Relaxed structures from a DFT study of an O vacancy in a stack of amorphous SiO2 between W(110) electrodes with 1.8 more O per nm²

They can include metastable forms and reference structures, such as a clean host or a free molecule. Learned potentials proposed many of the starting structures, and made any amorphous part.

A periodic cell (O87Si42W80), relaxed in r2SCAN:
209
Lattice="10.3903 0 0 -0.9665 10.9352 0 -0.2517 0.1854 28.5245" pbc="T T T"
W 4.745 1.229 0.042
W 7.146 3.408 0.021
W 4.345 6.807 -0.002
W 1.37 10.184 0.009
W 9.169 10.765 0.043
W 9.832 2.638 0.061
W 1.883 4.676 0.065
W 6.997 6.118 0.094
W 1.547 7.5 0.068
W 9.428 8.026 0.092
W 4.079 9.542 0.076
W 3.531 0.312 2.209
W 0.901 0.95 2.223
W 8.62 1.654 2.186
W 5.972 2.37 2.228
W 3.325 3.024 2.22
W 0.651 3.675 2.216
W 8.401 4.375 2.217
W 5.714 5.075 2.216
W 3.08 5.765 2.216
W 0.426 6.408 2.233
W 8.159 7.093 2.204
W 5.485 7.819 2.229
W 2.837 8.51 2.226
W 0.184 9.161 2.244
W 7.899 9.844 2.198
W 5.248 10.563 2.259
W 9.595 5.417 4.438
W 7.413 0.639 4.478
W 4.759 1.32 4.48
W 2.11 1.994 4.457
W 9.833 2.671 4.48
W 7.176 3.361 4.457
W 4.507 4.054 4.476
W 1.864 4.726 4.461
W 6.937 6.089 4.463
W 4.271 6.792 4.452
W 1.631 7.461 4.465
W 9.36 8.157 4.462
W 6.702 8.829 4.45
W 4.025 9.538 4.477
W 1.378 10.205 4.472
W 9.112 10.886 4.463
W 3.558 0.288 6.739
W 0.89 0.965 6.732
W 8.625 1.666 6.74
W 3.317 3.026 6.723
W 0.647 3.702 6.666
W 8.375 4.384 6.711
W 5.725 5.074 6.692
W 3.044 5.763 6.736
W 0.414 6.422 6.699
W 8.152 7.141 6.672
W 5.474 7.81 6.669
W 2.825 8.492 6.694
W 0.204 9.138 6.713
W 7.926 9.892 6.692
W 5.249 10.56 6.745
W 5.963 2.339 6.776
W 2.007 2.002 8.845
W 9.634 5.388 8.805
W 4.247 6.863 8.759
W 6.711 8.811 8.84
W 9.78 2.703 8.935
W 7.174 3.397 8.862
W 1.841 4.742 8.883
W 6.956 6.148 8.863
W 9.376 8.15 8.884
W 4.091 9.489 8.901
W 1.462 10.124 8.889
W 9.131 10.783 8.889
W 4.46 4.018 9.043
W 7.373 0.591 9.127
W 4.736 1.325 9.074
W 1.636 7.489 9.228
O 2.986 0.699 10.073
O 6.212 4.624 10.33
O 0.428 1.501 10.359
O 8.22 2.459 10.477
O 3.182 4.837 10.596
O 4.485 2.712 10.763
Si 7.651 7.774 10.946
Si 6.052 9.811 11.036
O 1.463 7.428 11.156
O 9.274 7.456 11.306
Si 6.942 5.562 11.525
Si 3.422 3.594 11.649
O 4.544 9.516 11.729
Si 0.762 1.913 11.932
O 2.042 2.862 11.994
Si 8.382 3.029 12.026
O 7.062 8.878 12.045
O 8.155 4.628 12.08
Si 0.243 7.58 12.205
O 9.875 2.703 12.509
O 5.859 5.877 12.674
O 1.01 0.643 12.844
O 0.094 9.032 12.866
O 7.3 2.375 13
O 2.344 10.275 12.999
O 3.966 4.138 13.064
Si 3.921 10.044 13.132
O 5.511 0.565 13.373
O 0.404 6.559 13.484
Si 0.817 10.323 13.464
Si 4.853 5.281 13.78
Si 6.734 1.309 14.06
O 3.999 6.469 14.424
O 4.273 9.092 14.406
O 7.889 0.255 14.498
O 5.659 4.636 14.987
Si 0.726 6.997 15.027
O 2.053 7.928 15.097
O 0.643 10.372 15.068
Si 3.669 7.83 15.24
O 6.148 2.059 15.361
O -0.442 7.955 15.595
Si 8.519 0.217 15.991
Si 6.094 3.523 16.033
O 0.926 5.776 16.047
Si -0.217 9.475 16.111
O 8.693 10.069 16.203
O 9.09 1.685 16.287
O 7.625 3.935 16.39
O 6.393 10.821 17.027
Si 8.795 3.044 17.072
O -0.157 3.725 17.102
O 5.033 3.45 17.253
Si 0.974 4.827 17.343
O 2.47 4.222 17.392
O 0.527 9.489 17.536
Si 4.13 7.848 17.645
O 5.015 0.339 18.034
O 4.81 6.43 18.095
Si 3.699 3.54 18.185
O 2.663 8.13 18.347
O 5.175 8.931 18.269
Si 5.461 10.518 18.265
O 8.196 2.78 18.545
O 3.201 2.083 18.672
O 0.594 5.504 18.775
Si 1.441 9.118 18.808
Si 3.98 0.778 19.205
O 6.701 4.931 19.415
Si 5.212 5.601 19.446
O 4.128 4.393 19.5
O 2.005 10.489 19.466
O 7.084 0.13 19.65
Si 7.727 3.712 19.783
O 0.496 8.451 19.935
Si 0.182 4.993 20.268
O 9.084 4.365 20.361
O 4.858 1.127 20.525
O 5.044 6.591 20.701
Si 6.456 1.119 20.792
O 7.011 2.648 20.769
O 1.301 3.915 20.754
O 0.186 6.237 21.282
Si 0.267 7.836 21.413
Si 5.129 7.479 22.044
O 4.116 8.76 21.971
O 9.281 8.37 22.083
O 6.813 0.516 22.244
Si 1.925 3.602 22.216
O 2.825 2.255 22.289
O 6.679 7.869 22.264
O 1.54 8.164 22.347
O 2.318 10.644 22.567
O 2.847 4.831 22.689
O 9.229 1.467 22.838
Si 2.757 9.116 22.804
Si 7.982 8.427 23.046
O 0.666 3.394 23.228
Si 8.021 0.477 23.306
O 4.617 6.633 23.309
Si 2.79 1.025 23.357
O 7.657 9.939 23.473
O 1.222 0.896 23.82
Si 0.046 2.014 23.792
Si 3.791 5.377 23.866
O 4.892 4.291 24.346
O 8.285 7.612 24.418
O 3.009 8.872 24.383
O 3.727 1.223 24.667
O 7.5 0.993 24.763
O 7.37 3.605 24.939
O 2.89 5.801 25.123
O 9.715 2.327 25.219
Si 6.08 4.452 25.422
Si 8.122 2.296 25.496
O 6.542 6.006 25.541
Si 7.903 6.862 25.788
Si 2.58 8.856 25.924
Si 3.381 1.018 26.281
O 1.581 7.605 26.308
O 1.826 10.279 26.29
O 1.933 1.844 26.427
O 9.1 5.934 26.359
Si 2.223 5.996 26.596
O 3.912 8.579 26.844
O 5.578 3.902 26.862
O 7.936 2.314 27.137
O 7.551 7.876 27.068
O 7.301 10.591 27.366
W 1.798 2.172 28.302
W 9.406 5.52 28.252
W 7.098 0.827 28.518
W 4.274 4.344 28.494
W 6.466 9.085 28.506

A periodic cell (O87Si42W80), relaxed in r2SCAN:
209
Lattice="10.3903 0 0 -0.9665 10.9352 0 -0.2517 0.1854 28.5245" pbc="T T T"
W 4.746 1.233 0.041
W 7.147 3.411 0.021
W 4.347 6.811 -0.002
W 1.372 10.187 0.01
W 9.171 10.768 0.043
W 9.834 2.642 0.061
W 1.884 4.68 0.067
W 6.999 6.121 0.094
W 1.549 7.504 0.069
W 9.429 8.031 0.091
W 4.081 9.546 0.075
W 3.533 0.315 2.209
W 0.903 0.953 2.223
W 8.623 1.658 2.186
W 5.974 2.374 2.227
W 3.327 3.027 2.221
W 0.653 3.679 2.216
W 8.404 4.379 2.217
W 5.716 5.079 2.216
W 3.082 5.768 2.216
W 0.428 6.411 2.234
W 8.161 7.097 2.204
W 5.487 7.823 2.229
W 2.84 8.514 2.227
W 0.186 9.165 2.244
W 7.902 9.847 2.197
W 5.25 10.567 2.258
W 9.598 5.42 4.438
W 6.705 8.833 4.45
W 7.415 0.643 4.477
W 4.762 1.323 4.48
W 2.112 1.998 4.457
W 9.835 2.675 4.48
W 7.178 3.365 4.457
W 4.509 4.058 4.476
W 1.866 4.73 4.461
W 6.939 6.093 4.463
W 4.274 6.795 4.452
W 1.633 7.465 4.465
W 9.363 8.161 4.462
W 4.027 9.541 4.477
W 1.381 10.209 4.471
W 9.115 10.89 4.462
W 3.56 0.292 6.739
W 0.892 0.969 6.732
W 8.627 1.669 6.74
W 3.319 3.03 6.723
W 0.649 3.706 6.666
W 8.378 4.387 6.71
W 5.726 5.078 6.692
W 3.047 5.766 6.736
W 0.416 6.426 6.698
W 8.154 7.144 6.672
W 5.476 7.813 6.67
W 2.828 8.495 6.694
W 0.207 9.141 6.713
W 7.929 9.896 6.691
W 5.251 10.563 6.744
W 5.965 2.343 6.776
W 2.008 2.006 8.846
W 9.636 5.392 8.805
W 4.25 6.868 8.76
W 6.714 8.815 8.839
W 9.783 2.708 8.936
W 7.176 3.4 8.859
W 1.843 4.747 8.883
W 6.96 6.151 8.864
W 9.38 8.153 8.882
W 4.096 9.493 8.9
W 1.464 10.127 8.888
W 9.135 10.786 8.889
W 4.458 4.018 9.042
W 7.375 0.595 9.13
W 4.738 1.329 9.073
W 1.64 7.492 9.229
O 2.988 0.701 10.073
O 6.207 4.622 10.321
O 0.428 1.501 10.361
O 8.218 2.455 10.472
O 3.181 4.838 10.598
O 4.483 2.714 10.765
Si 7.656 7.768 10.94
Si 6.064 9.808 11.04
O 1.466 7.437 11.157
O 9.276 7.439 11.299
Si 6.931 5.558 11.52
Si 3.419 3.595 11.651
O 4.564 9.525 11.746
Si 0.759 1.914 11.934
O 2.035 2.869 11.993
Si 8.368 3.012 12.027
O 7.077 8.873 12.043
O 8.119 4.608 12.1
Si 0.24 7.579 12.202
O 9.866 2.698 12.509
O 5.825 5.897 12.643
O 1.018 0.647 12.849
O 0.073 9.032 12.858
O 7.29 2.327 12.983
O 2.339 10.235 12.974
O 3.961 4.135 13.069
Si 3.915 10.029 13.144
O 5.474 0.556 13.426
O 0.402 6.555 13.477
Si 0.817 10.313 13.454
Si 4.861 5.275 13.773
Si 6.728 1.288 14.071
O 4.261 9.064 14.41
O 7.877 0.225 14.501
O 4.015 6.439 14.468
O 5.726 4.616 14.931
Si 0.713 6.974 15.027
O 2.051 7.886 15.12
O 0.668 10.352 15.061
Si 3.667 7.81 15.26
O 6.185 2.056 15.381
O -0.444 7.947 15.59
Si 8.518 0.199 15.99
Si 6.121 3.531 16.024
O 0.873 5.736 16.034
Si -0.204 9.465 16.104
O 8.715 10.076 16.19
O 9.063 1.678 16.28
O 7.645 3.949 16.41
O 6.412 10.769 17.037
Si 8.796 3.029 17.087
O -0.138 3.673 17.146
O 5.033 3.481 17.222
Si 0.966 4.811 17.346
O 2.475 4.24 17.386
O 0.531 9.476 17.533
Si 4.127 7.84 17.662
O 5.035 0.348 18.024
O 4.817 6.425 18.102
Si 3.706 3.547 18.166
O 5.157 8.926 18.303
Si 5.468 10.508 18.275
O 2.656 8.11 18.359
O 3.212 2.084 18.64
O 8.183 2.76 18.554
O 0.586 5.505 18.77
Si 1.442 9.114 18.809
Si 3.988 0.782 19.186
O 6.704 4.924 19.42
O 2.016 10.49 19.446
O 4.135 4.38 19.494
Si 5.216 5.592 19.451
O 7.086 0.128 19.659
Si 7.726 3.702 19.79
O 0.496 8.465 19.945
Si 0.18 4.993 20.265
O 9.086 4.356 20.359
O 4.855 1.132 20.515
O 1.303 3.917 20.75
O 5.039 6.576 20.709
Si 6.451 1.118 20.796
O 7.01 2.646 20.783
O 0.183 6.238 21.276
Si 0.264 7.837 21.417
Si 5.124 7.472 22.047
O 4.11 8.752 21.969
O 9.275 8.366 22.084
O 6.801 0.513 22.25
Si 1.923 3.6 22.213
O 2.823 2.252 22.286
O 6.675 7.861 22.264
O 1.533 8.161 22.357
O 2.316 10.641 22.564
O 2.844 4.828 22.689
O 9.222 1.46 22.836
Si 2.754 9.113 22.806
Si 7.976 8.424 23.047
O 0.661 3.388 23.219
Si 8.012 0.474 23.308
O 4.612 6.631 23.314
Si 2.787 1.021 23.353
O 7.647 9.935 23.473
O 1.219 0.893 23.816
Si 0.042 2.009 23.787
Si 3.788 5.373 23.868
O 4.89 4.289 24.347
O 8.281 7.612 24.419
O 3.012 8.875 24.384
O 3.724 1.221 24.664
O 7.497 0.993 24.767
O 7.369 3.607 24.939
O 2.887 5.797 25.125
O 9.714 2.328 25.213
Si 6.078 4.452 25.423
Si 8.121 2.297 25.496
O 6.539 6.007 25.543
Si 7.901 6.862 25.788
Si 2.582 8.857 25.925
Si 3.381 1.018 26.278
O 1.583 7.605 26.308
O 1.827 10.279 26.291
O 1.934 1.845 26.427
O 9.099 5.935 26.359
Si 2.221 5.996 26.598
O 3.914 8.58 26.845
O 5.579 3.902 26.863
O 7.938 2.318 27.137
O 7.552 7.878 27.068
O 7.303 10.594 27.366
W 1.799 2.176 28.301
W 9.408 5.524 28.251
W 7.099 0.831 28.518
W 4.275 4.348 28.493
W 6.468 9.088 28.506

A periodic cell (O87Si42W80), relaxed in r2SCAN:
209
Lattice="10.3903 0 0 -0.9665 10.9352 0 -0.2517 0.1854 28.5245" pbc="T T T"
W 4.728 1.238 0.031
W 7.127 3.416 0.014
W 9.151 10.772 0.028
W 9.822 2.646 0.051
W 1.863 4.682 0.055
W 6.974 6.125 0.074
W 1.53 7.508 0.054
W 9.41 8.038 0.073
W 4.064 9.552 0.061
W 3.512 0.319 2.193
W 0.881 0.957 2.206
W 8.599 1.663 2.173
W 5.949 2.381 2.214
W 3.304 3.032 2.205
W 0.632 3.683 2.202
W 8.38 4.384 2.202
W 5.693 5.084 2.203
W 3.062 5.772 2.203
W 0.406 6.416 2.218
W 8.136 7.099 2.181
W 5.464 7.826 2.213
W 2.816 8.519 2.21
W 0.162 9.168 2.225
W 7.878 9.851 2.177
W 5.226 10.572 2.242
W 2.087 2.002 4.436
W 7.15 3.368 4.445
W 1.843 4.735 4.446
W 9.57 5.422 4.417
W 6.911 6.095 4.448
W 4.249 6.799 4.443
W 1.612 7.463 4.443
W 9.332 8.163 4.434
W 6.676 8.836 4.428
W 1.357 10.214 4.45
W 9.086 10.898 4.44
W 7.389 0.646 4.457
W 4.733 1.327 4.463
W 9.808 2.682 4.461
W 4.486 4.064 4.466
W 4.003 9.541 4.462
W 0.62 3.71 6.646
W 8.119 7.137 6.632
W 0.187 9.158 6.649
W 3.535 0.303 6.718
W 0.862 0.974 6.713
W 8.601 1.67 6.725
W 3.285 3.033 6.696
W 8.344 4.399 6.698
W 5.691 5.076 6.691
W 3.022 5.773 6.728
W 0.391 6.432 6.669
W 5.459 7.806 6.672
W 2.801 8.498 6.682
W 7.892 9.902 6.667
W 5.219 10.574 6.717
W 5.941 2.341 6.751
W 1.987 2.004 8.831
W 7.144 3.397 8.826
W 9.614 5.421 8.801
W 4.216 6.874 8.775
W 9.366 8.187 8.781
W 6.674 8.86 8.775
W 9.751 2.724 8.916
W 1.798 4.753 8.86
W 6.998 6.217 8.92
W 4.065 9.485 8.871
W 1.424 10.111 8.869
W 9.103 10.787 8.883
W 4.405 3.99 8.992
W 7.331 0.61 9.125
W 4.7 1.333 9.055
W 1.54 7.486 9.281
O 2.958 0.686 10.05
O 6.13 4.58 10.243
O 0.433 1.528 10.33
O 8.187 2.399 10.429
O 3.166 4.867 10.544
O 4.437 2.716 10.756
Si 8.022 7.726 10.852
Si 6.038 9.86 11.01
O 1.303 7.368 11.176
Si 6.936 5.509 11.403
Si 3.405 3.642 11.63
O 7.137 8.829 11.743
Si 0.776 1.916 11.914
O 4.671 9.548 11.887
O 2.011 2.931 11.999
Si 8.335 2.925 11.998
O 9.085 7.074 11.955
O 8.026 4.498 12.062
Si 0.202 7.469 12.37
O 9.839 2.628 12.486
O 5.889 5.964 12.553
O 1.101 0.624 12.777
O 7.28 2.198 12.944
O 0.056 8.992 12.878
O 3.986 4.236 13.011
O 2.364 10.115 12.952
Si 3.934 10.035 13.235
Si 0.843 10.272 13.42
O 5.376 0.596 13.556
O 0.653 6.524 13.619
Si 4.945 5.34 13.709
Si 6.706 1.27 14.118
O 4.141 6.499 14.471
O 4.301 9.112 14.52
O 7.83 0.178 14.551
O 5.818 4.622 14.836
O 0.732 10.357 15.031
Si 0.826 6.975 15.162
Si 3.779 7.818 15.347
O 2.161 7.869 15.331
O 6.254 2.1 15.418
O -0.362 7.962 15.628
Si 8.54 0.193 16.011
Si 6.173 3.598 16.001
O 0.88 5.719 16.14
Si -0.135 9.495 16.099
O 8.788 10.118 16.148
O 9.034 1.696 16.277
O 7.689 4.009 16.433
Si 8.801 3.038 17.112
O 6.511 10.705 17.114
O -0.111 3.629 17.226
O 5.06 3.571 17.178
Si 0.982 4.78 17.426
O 2.495 4.233 17.451
O 0.596 9.524 17.533
Si 4.201 7.841 17.732
O 5.113 0.308 18.052
Si 3.763 3.549 18.166
O 4.854 6.409 18.159
Si 5.546 10.48 18.342
O 2.712 8.125 18.39
O 5.232 8.9 18.418
O 3.3 2.064 18.597
O 8.159 2.76 18.567
O 0.592 5.504 18.825
Si 1.486 9.125 18.815
Si 4.049 0.769 19.187
O 4.198 4.337 19.52
O 6.749 4.935 19.477
Si 5.25 5.572 19.502
O 2.06 10.496 19.466
O 7.146 0.132 19.718
Si 7.748 3.693 19.826
O 0.521 8.464 19.932
Si 0.19 4.991 20.313
O 9.116 4.316 20.401
O 4.889 1.132 20.527
Si 6.478 1.119 20.835
O 7.034 2.646 20.828
O 1.328 3.929 20.782
O 5.042 6.548 20.76
O 0.166 6.251 21.307
Si 0.269 7.852 21.409
O 4.116 8.76 21.967
Si 5.133 7.485 22.067
O 9.282 8.4 22.069
Si 1.948 3.615 22.242
O 6.804 0.514 22.293
O 2.852 2.273 22.31
O 6.683 7.888 22.263
O 1.538 8.175 22.349
O 2.324 10.655 22.558
O 2.857 4.857 22.702
Si 2.758 9.126 22.798
O 9.232 1.472 22.857
Si 7.99 8.439 23.043
O 0.683 3.401 23.246
Si 8.028 0.48 23.334
Si 2.801 1.029 23.358
O 4.627 6.666 23.352
O 7.668 9.944 23.498
O 1.232 0.901 23.818
Si 0.056 2.02 23.803
Si 3.804 5.397 23.88
O 4.903 4.299 24.334
O 8.296 7.606 24.402
O 3.005 8.887 24.378
O 3.737 1.217 24.67
O 7.509 0.999 24.789
O 7.378 3.616 24.938
O 2.903 5.805 25.14
O 9.724 2.338 25.23
Si 6.084 4.46 25.417
Si 8.129 2.31 25.502
O 6.542 6.015 25.541
Si 7.904 6.87 25.777
Si 2.564 8.861 25.914
Si 3.373 1.02 26.278
O 1.563 7.61 26.293
O 1.81 10.283 26.284
O 1.928 1.852 26.412
O 9.097 5.942 26.353
Si 2.211 6.006 26.598
O 3.894 8.581 26.836
O 5.569 3.913 26.852
O 7.546 7.892 27.048
O 7.929 2.33 27.14
O 7.283 10.603 27.351
W 9.389 5.532 28.247
W 1.782 2.183 28.286
W 7.078 0.834 28.507
W 4.253 4.349 28.479
W 4.074 7.001 28.51
W 6.448 9.094 28.487
W 1.1 10.378 28.516

A periodic cell (O87Si42W80), relaxed in HSE06:
209
Lattice="10.3903 0 0 -0.9665 10.9352 0 -0.2517 0.1854 28.5245" pbc="T T T"
W 7.133 3.408 0.028
W 4.331 6.808 0.014
W 1.353 10.178 0.008
W 9.148 10.764 0.045
W 4.722 1.22 0.056
W 9.813 2.632 0.064
W 1.874 4.676 0.07
W 6.985 6.115 0.087
W 1.525 7.494 0.068
W 9.412 8.021 0.094
W 4.059 9.537 0.072
W 3.507 0.309 2.198
W 0.877 0.943 2.214
W 8.604 1.655 2.176
W 5.949 2.367 2.221
W 3.306 3.023 2.217
W 0.631 3.673 2.199
W 8.38 4.368 2.211
W 5.698 5.072 2.215
W 3.065 5.764 2.21
W 0.41 6.405 2.231
W 8.139 7.082 2.184
W 5.463 7.814 2.218
W 2.815 8.512 2.218
W 0.162 9.155 2.233
W 7.873 9.837 2.181
W 5.225 10.562 2.246
W 2.089 1.994 4.433
W 7.154 3.357 4.444
W 1.844 4.723 4.446
W 9.574 5.411 4.413
W 4.25 6.79 4.438
W 1.614 7.452 4.443
W 9.33 8.155 4.438
W 6.678 8.825 4.427
W 1.356 10.205 4.449
W 9.088 10.887 4.439
W 7.388 0.634 4.455
W 4.734 1.316 4.462
W 9.809 2.67 4.464
W 4.486 4.055 4.466
W 6.911 6.085 4.451
W 4.002 9.531 4.46
W 0.624 3.701 6.639
W 8.121 7.129 6.624
W 0.189 9.145 6.644
W 3.538 0.293 6.707
W 0.866 0.963 6.708
W 8.605 1.66 6.714
W 5.946 2.334 6.741
W 3.284 3.022 6.686
W 8.343 4.389 6.691
W 5.69 5.069 6.678
W 3.021 5.767 6.722
W 0.388 6.421 6.657
W 5.461 7.795 6.668
W 2.8 8.489 6.668
W 7.893 9.898 6.665
W 5.22 10.566 6.707
W 1.986 1.99 8.814
W 7.15 3.394 8.807
W 1.806 4.755 8.839
W 9.616 5.42 8.781
W 4.206 6.873 8.757
W 9.358 8.176 8.766
W 6.67 8.851 8.76
W 4.066 9.474 8.849
W 1.422 10.112 8.845
W 9.753 2.711 8.896
W 7.004 6.209 8.908
W 9.101 10.774 8.873
W 4.688 1.335 9.036
W 4.408 3.977 8.973
W 7.332 0.602 9.108
W 1.526 7.481 9.297
O 2.962 0.684 10.023
O 6.131 4.592 10.201
O 0.442 1.528 10.304
O 8.193 2.389 10.396
O 3.18 4.866 10.51
O 4.443 2.721 10.728
Si 8.012 7.749 10.846
Si 6.027 9.865 10.987
O 1.285 7.381 11.173
Si 6.945 5.505 11.375
Si 3.411 3.648 11.601
O 7.121 8.844 11.731
Si 0.788 1.923 11.887
O 4.662 9.57 11.869
O 2.023 2.935 11.974
Si 8.344 2.913 11.966
O 8.015 4.479 12.036
O 9.065 7.103 11.959
O 9.852 2.64 12.447
Si 0.182 7.488 12.371
O 5.9 5.96 12.524
O 1.107 0.638 12.76
O 7.314 2.164 12.917
O 0.069 9.01 12.876
O 3.987 4.252 12.979
O 2.371 10.143 12.968
Si 3.942 10.044 13.228
Si 0.846 10.293 13.419
O 5.398 0.595 13.559
O 0.629 6.541 13.618
Si 4.951 5.348 13.68
Si 6.731 1.268 14.108
O 4.162 6.506 14.455
O 4.313 9.109 14.5
O 7.848 0.182 14.562
O 5.824 4.624 14.8
O 0.721 10.385 15.028
Si 0.827 6.998 15.155
Si 3.786 7.82 15.327
O 2.171 7.877 15.298
O 6.275 2.116 15.392
O -0.352 7.99 15.629
Si 8.551 0.214 16.022
Si 6.179 3.611 15.971
Si -0.13 9.52 16.105
O 0.893 5.762 16.152
O 8.794 10.137 16.175
O 9.04 1.717 16.274
O 7.687 4.027 16.414
Si 8.806 3.068 17.093
O 5.062 3.588 17.141
O 6.522 10.745 17.128
O -0.107 3.657 17.172
O 2.5 4.235 17.42
Si 0.991 4.79 17.412
O 0.603 9.545 17.535
Si 4.202 7.862 17.72
O 5.119 0.317 18.053
Si 3.773 3.564 18.134
O 4.855 6.437 18.162
Si 5.551 10.496 18.341
O 2.72 8.164 18.383
O 5.245 8.917 18.386
O 3.317 2.083 18.574
O 8.186 2.812 18.558
O 0.609 5.474 18.829
Si 1.492 9.154 18.818
Si 4.055 0.791 19.179
O 4.203 4.354 19.486
O 6.748 4.959 19.48
Si 5.249 5.592 19.497
O 2.058 10.528 19.461
O 7.141 0.14 19.723
Si 7.754 3.723 19.822
O 0.532 8.493 19.94
Si 0.196 4.994 20.322
O 9.111 4.349 20.415
O 4.893 1.159 20.517
Si 6.48 1.141 20.829
O 7.042 2.662 20.806
O 1.313 3.926 20.819
O 5.029 6.55 20.766
O 0.184 6.269 21.291
Si 0.267 7.867 21.41
O 4.109 8.742 22.012
Si 5.124 7.465 22.086
O 9.27 8.387 22.073
O 6.802 0.547 22.289
O 2.834 2.258 22.336
Si 1.933 3.6 22.274
O 6.676 7.856 22.283
O 1.522 8.19 22.363
O 2.332 10.648 22.595
O 2.848 4.831 22.743
Si 2.75 9.116 22.834
O 9.235 1.459 22.873
Si 7.98 8.429 23.048
Si 8.02 0.479 23.333
O 0.674 3.385 23.279
Si 2.794 1.019 23.388
O 4.62 6.637 23.361
O 7.641 9.936 23.477
O 1.226 0.888 23.844
Si 0.05 2.003 23.826
Si 3.797 5.38 23.91
O 4.898 4.294 24.374
O 8.29 7.626 24.426
O 2.977 8.866 24.412
O 3.728 1.212 24.698
O 7.505 0.985 24.793
O 7.369 3.598 24.962
O 9.711 2.317 25.248
O 2.897 5.804 25.164
Si 6.088 4.455 25.444
Si 8.119 2.291 25.518
O 6.558 6.006 25.546
Si 7.904 6.873 25.792
Si 2.546 8.842 25.951
Si 3.382 1.003 26.305
O 1.54 7.594 26.32
O 1.807 10.273 26.311
O 1.928 1.836 26.434
O 9.109 5.949 26.356
Si 2.151 5.978 26.594
O 5.575 3.926 26.88
O 3.877 8.545 26.864
O 7.541 7.874 27.079
O 7.922 2.309 27.159
O 7.282 10.589 27.377
W 9.39 5.529 28.225
W 1.787 2.169 28.278
W 7.074 0.819 28.514
W 4.263 4.338 28.507
W 6.452 9.089 28.5
